Relaxed crystal structures

BaAuIn (P63/mmc), relaxed in r2SCAN:
{"group": "P6_3/mmc", "cell": {"a": 4.887, "c": 9.056}, "sites": [["Ba", "2a", 0, 0, 0], ["Au", "2c", "1/3", "2/3", 0.25], ["In", "2d", "1/3", "2/3", 0.75]]}

Mg3Au2In3 (Pn-3m), relaxed in r2SCAN:
{"group": "Pn-3m", "origin": 2, "cell": {"a": 6.91}, "sites": [["Au", "4b", 0, 0, 0], ["In", "4c", 0.5, 0.5, 0.5], ["In", "2a", 0.25, 0.25, 0.25], ["Mg", "6d", 0.25, 0.75, 0.75]]}

AuInBi (F-43m), relaxed in r2SCAN:
{"group": "F-43m", "cell": {"a": 6.837}, "sites": [["Au", "4a", 0, 0, 0], ["In", "4c", 0.25, 0.25, 0.25], ["Bi", "4d", 0.75, 0.75, 0.75]]}

AuInPb (R-3m), relaxed in r2SCAN:
{"group": "R-3m", "cell": {"a": 4.767, "c": 23.865}, "sites": [["Au", "3a", 0, 0, 0], ["Au", "3b", 0, 0, 0.5], ["In", "6c", 0, 0, 0.1276], ["Pb", "6c", 0, 0, 0.378]]}
